Relaxed surfaces of Zr4N3O2 (R-3m)

Miller indices refer to the conventional cell with roughly a = 3.3 Å, c = 34.4 Å. A slab's termination, or an adsorbate's site, needn't be the most stable one. Unless it was free, the lattice is the bulk crystal's, which may come from another functional.

A (0001) slab (3 N, 2 O and 4 Zr atoms), relaxed in RPBE:
9
Lattice="3.2761 0 0 -1.6381 2.8372 0 0 0 24.9804" pbc="T T F"
O 0 0 7.491
Zr 0 1.891 8.468
N 1.638 0.946 9.78
Zr 0 0 11.169
N 0 1.891 12.49
Zr 1.638 0.946 13.811
N 0 0 15.2
Zr 0 1.891 16.513
O 1.638 0.946 17.489

A (0001) slab with H added as an adsorbate (1 H, 9 N, 6 O and 12 Zr atoms), relaxed in RPBE with the first 18 atoms held:
28
Lattice="0 5.6744 0 -4.9142 2.8372 0 0 0 24.9804" pbc="T T F"
O 0 0 6.241
O -1.638 2.837 6.241
O -3.276 5.674 6.241
Zr -3.276 1.891 7.218
Zr 0 1.891 7.218
Zr -1.638 4.729 7.218
N -1.638 0.946 8.53
N -3.276 3.783 8.53
N 0 3.783 8.53
Zr 0 0 9.919
Zr -1.638 2.837 9.919
Zr -3.276 5.674 9.919
N -3.276 1.891 11.24
N 0 1.891 11.24
N -1.638 4.729 11.24
Zr -1.638 0.946 12.561
Zr -3.276 3.783 12.561
Zr 0 3.783 12.561
N -4.906 2.842 13.935
N -1.646 2.842 13.935
N -3.276 5.665 13.935
Zr -0.063 1.928 15.189
Zr -1.575 4.765 15.189
Zr -3.276 7.493 15.189
O -1.638 0.946 16.264
O 0 3.783 16.264
O -3.276 3.783 16.451
H -3.276 3.783 17.421

A (0001) slab with H added as an adsorbate (1 H, 9 N, 6 O and 12 Zr atoms), relaxed in RPBE with the first 18 atoms held:
28
Lattice="0 5.6744 0 -4.9142 2.8372 0 0 0 24.9804" pbc="T T F"
O 0 0 6.241
O -1.638 2.837 6.241
O -3.276 5.674 6.241
Zr -3.276 1.891 7.218
Zr 0 1.891 7.218
Zr -1.638 4.729 7.218
N -1.638 0.946 8.53
N -3.276 3.783 8.53
N 0 3.783 8.53
Zr 0 0 9.919
Zr -1.638 2.837 9.919
Zr -3.276 5.674 9.919
N -3.276 1.891 11.24
N 0 1.891 11.24
N -1.638 4.729 11.24
Zr -1.638 0.946 12.561
Zr -3.276 3.783 12.561
Zr 0 3.783 12.561
N -0.072 0.041 13.901
N -1.566 2.879 13.901
N -3.276 5.592 13.901
Zr 0 1.891 15.137
Zr -1.638 4.728 15.137
O -1.605 0.927 16.351
O -3.277 3.822 16.35
O -0.034 3.764 16.35
Zr -3.277 1.892 16.887
H -3.275 1.891 18.749
